Relaxed structures from a DFT study of F on O's site next to Ge on Zr's site in ZrO2 (P21/c); on the O site with 3 Zr at 2.05 to 2.16 Å

They can include metastable forms, forms that only their symmetry keeps from distorting, and reference structures, such as a clean host or a free molecule. Many lattices were held, and may come from another functional. Learned potentials proposed many of the starting structures, and made any amorphous part.

A supercell with the defect (1 F, 1 Ge, 95 O and 47 Zr atoms, charge +1), relaxed in r2SCAN:
144
Lattice="-4.2917 -10.4497 -5.2508 4.2917 -10.4497 5.2508 -11.1685 5.2249 5.2802" pbc="T T T"
Zr -3.4 -10.308 -3.772
O -4.948 -9.119 -2.814
O -4.49 -6.561 -2.498
O -4.506 -11.79 -2.429
O -2.608 -14.784 -1.824
O -2.629 -9.569 -1.843
O -7.762 -9.537 -1.843
O -2.61 -4.284 -1.847
Zr -6.061 -10.662 -1.506
Zr -6.07 -5.459 -1.503
Zr -3.807 -13.291 -1.073
Zr -8.969 -8.057 -1.09
Zr -3.804 -8.07 -1.124
O -2.095 -17.401 -0.799
O -2.092 -12.177 -0.782
O -7.259 -12.141 -0.773
O -12.439 -6.905 -0.754
O -7.263 -6.938 -0.773
O -2.108 -6.926 -0.793
O -5.386 -14.414 -0.096
O -0.223 -14.428 -0.113
O -10.537 -9.163 -0.105
O -5.376 -9.17 -0.13
O -0.253 -9.179 -0.126
O -10.562 -3.952 -0.097
O -0.264 -3.987 -0.103
O -5.393 -3.948 -0.126
O -10.072 -6.495 0.134
O -4.919 -6.49 0.138
O -4.915 -11.722 0.16
O -3.038 -3.501 0.74
O -3.041 -13.97 0.818
O -8.187 -8.747 0.803
O -3.036 -8.739 0.789
O -13.422 -3.508 0.805
O -8.207 -3.51 0.809
Zr -1.364 -18.065 1.11
Zr -6.482 -12.831 1.127
Zr -1.333 -12.845 1.11
Zr -11.639 -7.629 1.123
Zr -6.484 -7.613 1.125
Zr -1.335 -7.614 1.108
Zr -11.665 -2.394 1.124
Zr -6.503 -2.382 1.121
Zr -1.3 -2.42 1.182
Zr -4.26 -15.457 1.54
Zr 0.899 -15.466 1.521
Zr -9.393 -10.229 1.54
Zr -4.239 -10.224 1.532
Zr 0.876 -10.223 1.492
Zr -9.408 -5.007 1.541
Zr -4.236 -4.994 1.526
Zr 0.912 -5.013 1.52
Zr -4.24 0.206 1.528
O -2.543 -16.6 1.846
O -2.515 -11.34 1.839
O -2.533 -6.124 1.842
O -7.7 -0.883 1.836
O -2.534 -0.918 1.824
O -7.692 -11.356 1.864
O -12.83 -6.132 1.865
O -7.694 -6.13 1.856
O -5.825 -14.331 2.524
O -0.677 -14.338 2.521
O -10.968 -9.116 2.532
O -5.812 -9.107 2.523
O -0.607 -9.113 2.522
O -10.985 -3.877 2.526
O -5.813 -3.878 2.501
O -0.653 -3.884 2.534
O -5.816 1.343 2.514
O -5.356 -1.33 2.742
O -5.36 -17.012 2.756
O -10.494 -11.8 2.75
O -5.343 -11.784 2.775
O -0.17 -11.797 2.751
O -10.496 -6.567 2.771
O -5.35 -6.554 2.784
O -0.196 -6.57 2.756
O -10.524 -1.319 2.769
O -3.487 -14.784 3.434
O -8.62 -14.738 3.389
O 1.769 -9.565 3.41
O -8.623 -9.538 3.448
O -3.461 -9.532 3.425
O -8.633 -4.313 3.428
O -3.454 -4.294 3.402
O -8.643 0.932 3.437
Zr -12.061 -10.676 3.748
Zr -1.767 -10.672 3.742
Zr -1.764 -5.452 3.745
Zr -12.084 -5.446 3.749
Zr -6.928 -5.435 3.75
Zr -6.937 -0.18 3.729
Zr -6.924 -15.897 3.752
Zr -6.914 -10.665 3.76
Zr -12.08 -0.214 3.767
Zr 0.417 -13.312 4.138
Zr -4.675 -2.815 4.137
Zr -9.819 -13.291 4.157
Zr -4.688 -13.281 4.168
Zr -9.829 -8.053 4.171
Zr -4.683 -8.058 4.172
Zr 0.495 -8.062 4.157
Zr -9.849 -2.827 4.158
Zr -9.884 2.45 4.223
F 2.242 -12.122 4.425
O -8.129 -12.163 4.482
O -2.963 -12.164 4.465
O -8.134 -6.909 4.514
O -2.979 -6.917 4.482
O -8.138 -1.692 4.451
O -11.388 -14.673 4.946
O -1.092 -9.186 5.135
O -6.233 -3.945 5.121
O -6.263 -9.167 5.168
O -10.943 -11.777 5.398
O -5.794 -11.72 5.401
O -0.608 -11.734 5.366
O -10.923 -6.497 5.404
O -0.611 -6.514 5.377
O -10.931 -1.285 5.402
O -5.782 -1.25 5.365
O -5.788 -6.508 5.455
O -10.86 3.742 5.605
O -3.899 -8.745 6.048
O 1.246 -8.746 6.033
O -9.069 -3.511 6.044
O -3.897 -3.514 6.031
O -9.077 -8.703 6.094
O -9.032 1.667 6.058
Zr -7.367 -2.348 6.314
Zr -7.377 -7.598 6.412
Zr -2.191 -7.629 6.364
Zr -5.12 -10.207 6.808
Zr -5.07 -4.991 6.765
O -8.56 -11.335 7.103
O -3.422 -6.152 7.113
O -8.555 -0.907 7.109
O -8.518 -6.033 7.165
O -6.735 -3.857 7.708
O -6.675 -9.027 7.802
O -6.353 -6.384 8.193
Ge -7.738 -5.116 8.646
